Relaxed structures: Fm-3m TiN(100) on Fm-3m HoS(100)

8 cells of TiN(100) on 5 of HoS(100), with [010] along [01-3]; the film is strained by +1.9% and +1.9% in the plane and −0.5% along its normal. The learned potential PET-MAD placed the film on the substrate, for up to three pairs of terminations. DFT then relaxed up to 6 Å on each side of the interface, with the rest of the substrate held and the rest of the film rigid, and the same atoms of each slab alone.

The interface (25 Ho, 48 N, 25 S and 48 Ti atoms), relaxed in r2SCAN+rVV10:
146
Lattice="3.8588 7.7177 0 -7.7177 3.8588 0 0 0 38.4" pbc="T T F"
S -1.93 1.932 6.943
S -5.789 5.791 6.943
S -1.93 5.791 6.943
S 1.929 5.791 6.943
S -1.93 9.649 6.943
Ho 0 0.002 7.257
Ho -3.859 3.86 7.257
Ho 0 3.86 7.257
Ho -3.859 7.719 7.257
Ho 0 7.719 7.257
Ho -1.929 1.929 9.82
Ho -5.788 5.788 9.82
Ho -1.929 5.788 9.82
Ho 1.929 5.788 9.82
Ho -1.929 9.647 9.82
S -0.001 0.001 9.892
S -3.86 3.86 9.892
S -0.001 3.86 9.892
S -3.86 7.719 9.892
S -0.001 7.719 9.892
Ho 0 0 12.609
S -1.929 1.929 12.609
Ho -3.859 3.859 12.609
Ho 0 3.859 12.609
S -5.788 5.788 12.609
S -1.929 5.788 12.609
S 1.929 5.788 12.609
Ho -3.859 7.718 12.609
Ho 0 7.718 12.609
S -1.929 9.647 12.609
S -3.861 7.718 15.26
Ho -1.931 1.93 15.354
S -7.707 3.863 15.396
S -3.873 3.856 15.396
S -0.006 3.872 15.396
Ho -5.801 5.809 15.37
Ho -1.951 5.779 15.37
Ho 1.948 5.799 15.369
S 0.002 7.705 15.396
Ho -1.922 9.627 15.37
Ho -3.862 7.717 17.845
S -1.934 1.931 18.085
S -2.044 5.777 18.08
S 2.038 5.801 18.08
S -5.805 5.9 18.08
S -1.921 9.536 18.081
Ho -3.967 3.747 18.262
Ho -7.62 3.973 18.261
Ho -0.116 3.963 18.26
Ho 0.11 7.616 18.262
N -0.005 0.88 20.679
N -3.873 2.988 20.679
N -0.886 3.867 20.68
N 0.866 7.717 20.679
Ti -1.938 1.935 20.802
N 1.925 4.776 20.899
N -4.781 5.799 20.9
N -1.947 6.81 20.898
N -2.958 9.646 20.898
Ti 1.096 2.869 20.97
Ti -5.798 3.864 20.976
Ti -2.875 4.97 20.969
Ti -0.011 5.792 20.976
Ti 2.853 6.617 20.969
Ti -1.117 8.717 20.967
Ti -3.87 7.723 21.098
Ti -0.059 0.971 22.916
N -1.94 1.934 22.867
Ti -3.821 2.897 22.916
N 0.966 2.883 22.944
Ti -0.975 3.814 22.917
N -2.889 4.841 22.944
N 2.868 6.746 22.944
Ti 0.954 7.772 22.916
N -0.987 8.703 22.943
N -5.799 3.864 22.953
Ti 1.842 4.839 23.012
Ti -4.846 5.717 23.012
N -0.011 5.793 22.953
Ti -1.863 6.747 23.011
N -3.869 7.723 23
Ti -2.892 9.728 23.011
N -0.028 0.972 25.038
Ti -1.94 1.934 24.993
N -3.853 2.896 25.038
Ti 0.98 2.901 25.023
N -0.978 3.847 25.038
Ti -5.799 3.863 25.03
Ti -2.906 4.854 25.023
Ti -0.011 5.793 25.03
Ti 2.886 6.732 25.023
N 0.957 7.739 25.038
Ti -1.001 8.685 25.022
N 1.915 4.827 25.086
N -4.833 5.79 25.086
N -1.937 6.759 25.086
Ti -3.87 7.723 25.062
N -2.906 9.655 25.086
Ti -0.012 0.97 27.149
N -1.938 1.934 27.123
Ti -3.871 2.899 27.149
N 0.956 2.899 27.123
N -5.797 3.864 27.123
Ti -0.976 3.864 27.149
N -2.903 4.828 27.123
Ti 1.918 4.828 27.149
Ti -4.835 5.793 27.149
N -0.009 5.793 27.123
Ti -1.941 6.758 27.149
N 2.886 6.758 27.123
N -3.867 7.723 27.123
Ti 0.953 7.723 27.149
N -0.973 8.687 27.123
Ti -2.906 9.652 27.149
N -0.009 0.969 29.238
Ti -1.94 1.933 29.218
N -3.868 2.898 29.238
Ti 0.954 2.897 29.218
Ti -5.799 3.862 29.218
N -0.974 3.863 29.238
Ti -2.904 4.827 29.218
N 1.921 4.828 29.238
N -4.833 5.792 29.238
Ti -0.01 5.792 29.218
N -1.938 6.757 29.238
Ti 2.884 6.756 29.218
Ti -3.869 7.721 29.218
N 0.956 7.722 29.238
Ti -0.975 8.686 29.218
N -2.903 9.651 29.238
Ti -0.008 0.968 31.2
Ti -3.867 2.897 31.2
Ti -0.973 3.862 31.2
Ti 1.921 4.826 31.2
Ti -4.832 5.791 31.2
Ti -1.938 6.756 31.2
Ti 0.957 7.721 31.2
Ti -2.902 9.65 31.2
N -1.936 1.935 31.363
N 0.958 2.9 31.363
N -5.795 3.864 31.363
N -2.901 4.829 31.363
N -0.007 5.794 31.363
N 2.888 6.758 31.363
N -3.865 7.723 31.363
N -0.971 8.688 31.363

The strained slab of Fm-3m TiN(100) alone (48 N and 48 Ti atoms), relaxed in r2SCAN+rVV10:
96
Lattice="3.8588 7.7177 0 -7.7177 3.8588 0 0 0 24" pbc="T T F"
N -0.009 0.97 6.728
N -3.869 2.901 6.728
N -0.974 3.866 6.728
N 1.92 4.83 6.728
N -4.833 5.793 6.728
N -1.938 6.758 6.728
N 0.956 7.723 6.728
N -2.904 9.654 6.728
Ti -1.939 1.935 6.879
Ti 0.956 2.899 6.88
Ti -5.798 3.864 6.881
Ti -2.905 4.829 6.881
Ti -0.01 5.793 6.881
Ti 2.884 6.758 6.881
Ti -3.868 7.724 6.88
Ti -0.974 8.688 6.88
N -1.939 1.935 8.844
N 0.956 2.9 8.844
N -5.798 3.865 8.844
N -2.904 4.829 8.844
N -0.009 5.794 8.844
N 2.885 6.759 8.844
N -3.868 7.724 8.844
N -0.974 8.688 8.844
Ti -0.012 0.976 8.892
Ti -3.865 2.895 8.893
Ti -0.973 3.86 8.893
Ti 1.922 4.825 8.893
Ti -4.834 5.799 8.892
Ti -1.94 6.763 8.892
Ti 0.954 7.729 8.893
Ti -2.903 9.648 8.892
Ti -1.938 1.935 10.937
Ti 0.956 2.899 10.937
Ti -5.798 3.865 10.938
Ti -2.904 4.83 10.938
Ti -0.01 5.795 10.938
Ti 2.885 6.759 10.938
Ti -3.868 7.724 10.937
Ti -0.975 8.688 10.937
N -0.009 0.97 10.981
N -3.869 2.901 10.981
N -0.974 3.866 10.981
N 1.919 4.83 10.981
N -4.833 5.793 10.981
N -1.939 6.758 10.981
N 0.956 7.723 10.981
N -2.904 9.654 10.981
N -1.937 1.936 13.037
N 0.957 2.9 13.037
N -5.796 3.865 13.037
N -2.902 4.83 13.037
N -0.008 5.795 13.037
N 2.886 6.759 13.037
N -3.866 7.724 13.037
N -0.972 8.689 13.037
Ti -0.011 0.971 13.063
Ti -3.87 2.901 13.063
Ti -0.975 3.865 13.063
Ti 1.919 4.83 13.063
Ti -4.834 5.795 13.063
Ti -1.94 6.759 13.063
Ti 0.954 7.724 13.063
Ti -2.905 9.653 13.063
Ti -1.939 1.934 15.132
Ti 0.955 2.899 15.132
Ti -5.798 3.864 15.132
Ti -2.903 4.829 15.132
Ti -0.009 5.793 15.132
Ti 2.885 6.758 15.132
Ti -3.868 7.723 15.132
Ti -0.974 8.687 15.132
N -0.008 0.97 15.152
N -3.867 2.9 15.152
N -0.973 3.865 15.152
N 1.922 4.829 15.152
N -4.832 5.794 15.152
N -1.937 6.759 15.152
N 0.957 7.723 15.152
N -2.902 9.653 15.152
Ti -0.007 0.969 17.114
Ti -3.866 2.899 17.114
Ti -0.972 3.863 17.114
Ti 1.922 4.828 17.114
Ti -4.831 5.793 17.114
Ti -1.937 6.757 17.114
Ti 0.958 7.722 17.114
Ti -2.901 9.652 17.114
N -1.935 1.937 17.277
N 0.959 2.901 17.277
N -5.794 3.866 17.277
N -2.9 4.831 17.277
N -0.005 5.795 17.277
N 2.889 6.76 17.277
N -3.864 7.725 17.277
N -0.97 8.69 17.277
